Relaxed structures: P-3m1 MgBr2(0001) on R-3m KBiS2(10-14)

12 cells of MgBr2(0001) on 4 of KBiS2(10-14), with [5-1-40] along [3-2-1-1]; the film is strained by −0.9% and −4.5% in the plane and +2.3% along its normal. The learned potential PET-MAD placed the film on the substrate, for up to three pairs of terminations. DFT then relaxed up to 6 Å on each side of the interface, with the rest of the substrate held and the rest of the film rigid, and the same atoms of each slab alone.

The interface (28 Bi, 72 Br, 28 K, 36 Mg and 56 S atoms), relaxed in r2SCAN+rVV10:
220
Lattice="4.1079 8.7516 0 -12.3236 8.7516 0 0 0 50.4" pbc="T T F"
K -8.212 5.927 6.507
K -4.104 5.927 6.507
K 0.004 5.927 6.507
K -8.212 14.679 6.507
S -10.271 8.368 6.61
S -6.163 8.368 6.61
S -2.055 8.368 6.61
S 2.053 8.368 6.61
Bi -0.003 1.424 6.802
Bi -8.219 10.175 6.802
Bi -4.111 10.175 6.802
Bi -0.003 10.175 6.802
S -2.053 3.549 6.857
S -10.269 12.301 6.857
S -6.161 12.301 6.857
S -2.053 12.301 6.857
S 0.002 1.493 9.409
S -8.214 10.245 9.409
S -4.106 10.245 9.409
S 0.002 10.245 9.409
Bi -2.052 3.572 9.531
Bi -10.268 12.323 9.531
Bi -6.16 12.323 9.531
Bi -2.052 12.323 9.531
K -10.266 7.834 9.663
K -6.158 7.834 9.663
K -2.05 7.834 9.663
K 2.058 7.834 9.663
S -4.106 5.46 9.752
S 0.001 5.46 9.752
S -8.214 14.211 9.752
S -4.106 14.211 9.752
S -2.054 3.449 12.51
S -10.27 12.2 12.51
S -6.162 12.2 12.51
S -2.054 12.2 12.51
K 0 1.039 12.653
Bi -4.108 5.415 12.653
Bi 0 5.415 12.653
K -8.216 9.791 12.653
K -4.108 9.791 12.653
K 0 9.791 12.653
Bi -8.216 14.166 12.653
Bi -4.108 14.166 12.653
S -10.27 7.381 12.797
S -6.162 7.381 12.797
S -2.054 7.381 12.797
S 2.054 7.381 12.797
S -4.108 5.377 15.5
S 0 5.377 15.5
S -8.216 14.129 15.5
S -4.108 14.129 15.5
K -2.054 2.967 15.643
Bi -10.27 7.343 15.643
Bi -6.162 7.343 15.643
Bi -2.054 7.343 15.643
Bi 2.054 7.343 15.643
K -10.27 11.719 15.643
K -6.162 11.719 15.643
K -2.054 11.719 15.643
S 0 0.557 15.786
S -8.216 9.309 15.786
S -4.108 9.309 15.786
S 0 9.309 15.786
S -10.27 7.305 18.49
S -6.162 7.305 18.49
S -2.054 7.305 18.49
S 2.054 7.305 18.49
Bi 0 0.519 18.633
K -4.108 4.895 18.633
K 0 4.895 18.633
Bi -8.216 9.271 18.633
Bi -4.108 9.271 18.633
Bi 0 9.271 18.633
K -8.216 13.647 18.633
K -4.108 13.647 18.633
S -2.054 2.486 18.776
S -10.27 11.237 18.776
S -6.162 11.237 18.776
S -2.054 11.237 18.776
S 0.003 0.453 21.545
S -8.211 9.212 21.548
S -4.111 9.209 21.526
S -0.003 9.203 21.531
K -6.164 6.826 21.605
K -2.056 6.818 21.607
K 2.055 6.823 21.622
K -6.157 15.581 21.606
Bi -2.053 2.336 21.736
Bi -6.163 11.098 21.735
Bi -2.052 11.098 21.731
S -4.108 4.41 21.823
Bi -10.27 11.088 21.751
S -0.004 4.411 21.877
S -8.217 13.171 21.871
S -4.103 13.171 21.854
S -2.063 2.358 24.413
Bi -4.113 4.481 24.434
S -10.261 11.125 24.431
S -6.148 11.14 24.417
S -2.058 11.129 24.418
Bi -0.012 4.475 24.482
Bi -8.214 13.244 24.475
Bi -4.106 13.245 24.46
S -6.14 6.303 24.631
S -2.065 6.297 24.642
S -6.154 15.077 24.621
S 2.038 6.288 24.655
K -0.009 8.739 24.743
K -4.105 8.755 24.712
K 0.002 0.003 24.821
K -8.203 8.76 24.83
Br -1 2.398 28.091
Br -4.104 4.58 28.082
Br -0.651 6.043 28.106
Br -7.217 6.774 28.12
Br 2.764 7.512 28.123
Br -3.773 8.223 28.089
Br -10.264 8.95 28.094
Br -0.332 9.685 28.082
Br -6.851 10.406 28.102
Br -3.434 11.876 28.081
Br -9.909 12.61 28.099
Br -6.505 14.043 28.139
Mg -3.165 2.649 29.616
Mg 0.26 4.107 29.638
Mg -6.272 4.828 29.622
Mg -2.821 6.278 29.613
Mg 0.595 7.742 29.649
Mg -2.506 9.941 29.62
Mg -9.001 10.67 29.64
Mg -0.102 0.461 29.662
Mg -9.349 7.003 29.663
Mg -5.944 8.469 29.653
Mg -5.581 12.122 29.653
Mg -8.648 14.302 29.661
Br -1.227 11.638 31.148
Br -1.912 4.35 31.166
Br 1.517 5.81 31.193
Br -4.986 6.528 31.157
Br -1.581 8.001 31.156
Br -8.092 8.727 31.192
Br 1.838 9.468 31.179
Br -4.654 10.174 31.17
Br -11.155 10.916 31.182
Br -7.737 12.357 31.201
Br -4.301 13.816 31.195
Br -7.391 16.023 31.197
Br -0.963 2.424 34.469
Br -4.043 4.612 34.469
Br -0.62 6.071 34.469
Br -7.124 6.8 34.469
Br 2.803 7.529 34.469
Br -3.701 8.259 34.469
Br -10.205 8.988 34.469
Br -0.278 9.717 34.469
Br -6.782 10.447 34.469
Br -3.359 11.905 34.469
Br -9.863 12.634 34.469
Br -6.44 14.093 34.469
Mg -0.042 0.485 36.003
Mg -3.123 2.673 36.003
Mg 0.301 4.131 36.003
Mg -6.204 4.861 36.003
Mg -2.78 6.319 36.003
Mg -9.284 7.049 36.003
Mg 0.643 7.778 36.003
Mg -5.861 8.507 36.003
Mg -2.438 9.966 36.003
Mg -8.942 10.695 36.003
Mg -5.519 12.154 36.003
Mg -8.6 14.342 36.003
Br -1.86 4.378 37.537
Br 1.563 5.837 37.537
Br -4.941 6.566 37.537
Br -1.518 8.025 37.537
Br -8.022 8.754 37.537
Br 1.905 9.483 37.537
Br -4.599 10.213 37.537
Br -11.103 10.942 37.537
Br -1.176 11.671 37.537
Br -7.68 12.401 37.537
Br -4.257 13.859 37.537
Br -7.337 16.047 37.537
Br -0.935 2.436 40.845
Br -4.016 4.624 40.845
Br -0.592 6.082 40.845
Br -7.097 6.812 40.845
Br 2.831 7.541 40.845
Br -3.673 8.27 40.845
Br -10.177 9 40.845
Br -0.25 9.729 40.845
Br -6.754 10.458 40.845
Br -3.331 11.917 40.845
Br -9.835 12.646 40.845
Br -6.412 14.105 40.845
Mg -0.014 0.498 42.379
Mg -3.095 2.686 42.379
Mg 0.328 4.144 42.379
Mg -6.176 4.874 42.379
Mg -2.753 6.332 42.379
Mg -9.257 7.062 42.379
Mg 0.67 7.791 42.379
Mg -5.834 8.52 42.379
Mg -2.411 9.979 42.379
Mg -8.915 10.708 42.379
Mg -5.492 12.167 42.379
Mg -8.572 14.355 42.379
Br -1.828 4.393 43.921
Br 1.595 5.851 43.921
Br -4.909 6.581 43.921
Br -1.486 8.039 43.921
Br -7.99 8.768 43.921
Br 1.937 9.498 43.921
Br -4.567 10.227 43.921
Br -11.071 10.956 43.921
Br -1.143 11.686 43.921
Br -7.648 12.415 43.921
Br -4.224 13.874 43.921
Br -7.305 16.062 43.921

The strained slab of P-3m1 MgBr2(0001) alone (72 Br and 36 Mg atoms), relaxed in r2SCAN+rVV10:
108
Lattice="4.1079 8.7516 0 -12.3236 8.7516 0 0 0 30.24" pbc="T T F"
Br -1.005 2.41 7.209
Br -4.087 4.598 7.209
Br -0.663 6.058 7.209
Br -7.167 6.789 7.209
Br 2.761 7.515 7.209
Br -3.744 8.246 7.209
Br -10.248 8.974 7.208
Br -0.321 9.703 7.208
Br -6.824 10.432 7.209
Br -3.402 11.893 7.209
Br -9.905 12.621 7.209
Br -6.482 14.082 7.209
Mg -0.083 0.473 8.749
Mg -3.164 2.662 8.748
Mg 0.259 4.12 8.749
Mg -6.245 4.852 8.749
Mg -2.822 6.309 8.749
Mg -9.326 7.039 8.75
Mg 0.603 7.768 8.749
Mg -8.984 10.684 8.749
Mg -5.561 12.145 8.749
Mg -8.641 14.331 8.749
Mg -5.902 8.497 8.75
Mg -2.479 9.956 8.75
Br -1.896 4.366 10.28
Br 1.527 5.824 10.283
Br -4.977 6.556 10.282
Br -1.553 8.014 10.282
Br -8.058 8.743 10.284
Br 1.87 9.474 10.282
Br -4.635 10.204 10.283
Br -11.14 10.93 10.284
Br -1.212 11.662 10.281
Br -7.717 12.39 10.283
Br -4.293 13.849 10.284
Br -7.373 16.036 10.283
Br -0.954 2.442 13.579
Br -4.035 4.63 13.579
Br -0.612 6.088 13.579
Br -7.116 6.817 13.579
Br 2.811 7.547 13.579
Br -3.693 8.276 13.579
Br -10.197 9.005 13.579
Br -0.27 9.735 13.579
Br -6.774 10.464 13.579
Br -3.351 11.923 13.579
Br -9.855 12.652 13.579
Br -6.431 14.111 13.579
Mg -0.033 0.502 15.113
Mg -3.114 2.69 15.113
Mg 0.309 4.149 15.113
Mg -6.195 4.878 15.113
Mg -2.772 6.337 15.113
Mg -9.276 7.066 15.113
Mg 0.651 7.795 15.113
Mg -5.853 8.525 15.113
Mg -2.429 9.983 15.113
Mg -8.934 10.713 15.113
Mg -5.51 12.171 15.113
Mg -8.591 14.359 15.113
Br -1.852 4.396 16.647
Br 1.571 5.854 16.647
Br -4.933 6.584 16.647
Br -1.51 8.042 16.647
Br -8.014 8.771 16.647
Br 1.914 9.501 16.647
Br -4.59 10.23 16.647
Br -11.095 10.959 16.647
Br -1.167 11.689 16.647
Br -7.671 12.418 16.647
Br -4.248 13.877 16.647
Br -7.329 16.064 16.647
Br -0.926 2.453 19.955
Br -4.007 4.641 19.955
Br -0.584 6.1 19.955
Br -7.088 6.829 19.955
Br 2.839 7.558 19.955
Br -3.665 8.288 19.955
Br -10.169 9.017 19.955
Br -0.242 9.746 19.955
Br -6.746 10.476 19.955
Br -3.323 11.934 19.955
Br -9.827 12.664 19.955
Br -6.404 14.122 19.955
Mg -0.006 0.515 21.489
Mg -3.087 2.703 21.489
Mg 0.336 4.162 21.489
Mg -6.168 4.891 21.489
Mg -2.744 6.35 21.489
Mg -9.249 7.079 21.489
Mg 0.679 7.808 21.489
Mg -5.825 8.538 21.489
Mg -2.402 9.996 21.489
Mg -8.906 10.726 21.489
Mg -5.483 12.184 21.489
Mg -8.564 14.372 21.489
Br -1.82 4.41 23.032
Br 1.604 5.869 23.032
Br -4.901 6.598 23.032
Br -1.477 8.057 23.032
Br -7.981 8.786 23.032
Br 1.946 9.515 23.032
Br -4.558 10.245 23.032
Br -11.062 10.974 23.032
Br -1.135 11.703 23.032
Br -7.639 12.432 23.032
Br -4.216 13.891 23.032
Br -7.297 16.079 23.032
